Relaxed crystal structures

InTi4N3 (R-3m), relaxed in r2SCAN:
{"group": "R-3m", "cell": {"a": 3.023, "c": 35.915}, "sites": [["N", "3a", 0, 0, 0], ["Ti", "6c", 0, 0, 0.0992], ["N", "6c", 0, 0, 0.265], ["Ti", "6c", 0, 0, 0.368], ["In", "3b", 0, 0, 0.5]]}
